Relaxed surfaces of TaCo20Se42 (P-3)

Miller indices refer to the conventional cell with roughly a = 15.9 Å, c = 5.2 Å. A slab's termination, or an adsorbate's site, needn't be the most stable one. Unless it was free, the lattice is the bulk crystal's, which may come from another functional.

A (10-10) slab (20 Co, 42 Se and 1 Ta atoms), relaxed in r2SCAN+rVV10 with the first 24 atoms held:
63
Lattice="5.1327 0 0 0 15.9419 0 0 0 28.5636" pbc="T T F"
Se 3.877 4.914 12.067
Co 0.002 10.262 12.076
Se 1.257 15.548 12.061
Se 3.9 1.504 12.719
Co 5.131 6.823 12.735
Se 1.219 12.158 12.739
Co 5.11 3.406 13.379
Se 1.255 8.729 13.395
Se 3.9 14.055 13.382
Co 0.002 0 14.029
Se 3.917 10.651 14.046
Se 1.216 5.311 14.058
Se 1.257 1.901 14.672
Se 3.914 7.197 14.709
Co 0.003 12.547 14.72
Se 3.875 3.792 15.343
Co 0.022 9.111 15.357
Se 1.257 14.434 15.355
Se 3.9 0.383 15.987
Co 5.129 5.675 16.036
Se 1.258 11.005 16.005
Co 0.003 2.296 16.625
Se 1.232 7.588 16.674
Se 3.875 12.908 16.656
Se 4.222 13.104 7.533
Se 3.883 9.498 7.909
Se 1.39 4.554 8.056
Se 1.449 0.513 8.417
Se 3.476 5.787 8.476
Co 5.117 14.793 8.672
Co 5.041 11.382 8.86
Co 1.218 2.599 9.11
Se 4.074 2.612 9.3
Ta 2.701 8.079 9.482
Se 1.272 13.155 9.499
Co 5.083 4.596 10.036
Se 1.252 9.984 10.111
Se 3.711 15.229 10.294
Co 5.115 1.066 10.707
Se 1.161 6.444 10.754
Se 3.876 11.79 10.78
Se 1.299 3.036 11.343
Co 5.117 13.666 11.409
Se 3.847 8.382 11.548
Se 1.249 4.171 17.296
Co 0 14.814 17.305
Se 3.892 9.538 17.356
Se 1.259 0.768 17.88
Se 3.814 6.134 18.015
Co 5.106 11.455 18.132
Se 1.442 13.246 18.444
Co 0.036 7.985 18.508
Se 3.867 2.7 18.62
Co 0.034 4.57 19.156
Se 3.707 15.274 19.163
Se 1.247 9.828 19.307
Co 0.025 1.071 19.741
Se 1.202 6.486 20.007
Co 5.094 13.713 19.979
Se 3.882 11.879 20.108
Se 0.945 3.005 20.525
Se 4.956 8.376 20.781
Se 0.881 15.367 21.137

A (10-10) slab (20 Co, 42 Se and 1 Ta atoms), relaxed in r2SCAN+rVV10 with the first 27 atoms held:
63
Lattice="5.1327 0 0 0 15.9419 0 0 0 29.3821" pbc="T T F"
Co 0.002 4.532 12.077
Se 1.271 10.01 12.125
Se 3.875 15.184 12.079
Co 0.003 1.099 12.733
Se 3.877 11.786 12.745
Se 1.271 6.338 12.83
Se 1.219 3.01 13.388
Co 5.11 13.676 13.395
Se 3.862 8.378 13.537
Se 3.877 4.914 14.057
Co 0.002 10.262 14.066
Se 1.257 15.548 14.051
Se 3.9 1.504 14.709
Co 5.131 6.823 14.725
Se 1.219 12.158 14.728
Co 5.11 3.406 15.369
Se 1.255 8.729 15.385
Se 3.9 14.055 15.372
Co 0.002 0 16.019
Se 1.216 5.311 16.048
Se 3.917 10.651 16.036
Se 1.257 1.901 16.662
Se 3.914 7.197 16.699
Co 0.003 12.547 16.71
Se 3.875 3.792 17.333
Co 0.022 9.111 17.346
Se 1.257 14.434 17.345
Se 3.888 7.347 7.67
Se 4.253 3.776 8.181
Co 5.048 9.163 8.353
Se 0.99 11.267 8.624
Se 4.106 0.374 8.903
Co 5.107 5.753 8.895
Se 1.391 7.617 9.118
Se 4.294 12.862 9.144
Co 5.077 2.274 9.686
Se 1.316 4.171 10.036
Se 3.727 9.722 10.012
Co 0.022 14.793 10.242
Se 1.323 0.702 10.755
Se 3.901 5.997 10.758
Co 5.126 11.397 10.826
Se 1.302 13.273 11.441
Se 3.862 2.656 11.519
Ta 2.552 7.982 11.508
Se 1.312 10.997 17.9
Se 3.86 0.463 18.021
Co 0.004 5.678 18.061
Co 0.051 2.357 18.609
Se 1.278 7.586 18.587
Se 3.825 12.988 18.675
Se 1.503 4.102 19.055
Co 0.031 14.851 19.181
Se 3.833 9.462 19.331
Co 0.058 11.364 19.699
Se 3.692 6.08 19.93
Se 1.132 0.786 20.075
Co 0.026 7.828 20.424
Se 0.943 13.277 20.543
Co 5.117 4.438 20.563
Se 4.499 2.317 20.927
Se 0.791 9.801 21.185
Se 0.791 6.117 21.786
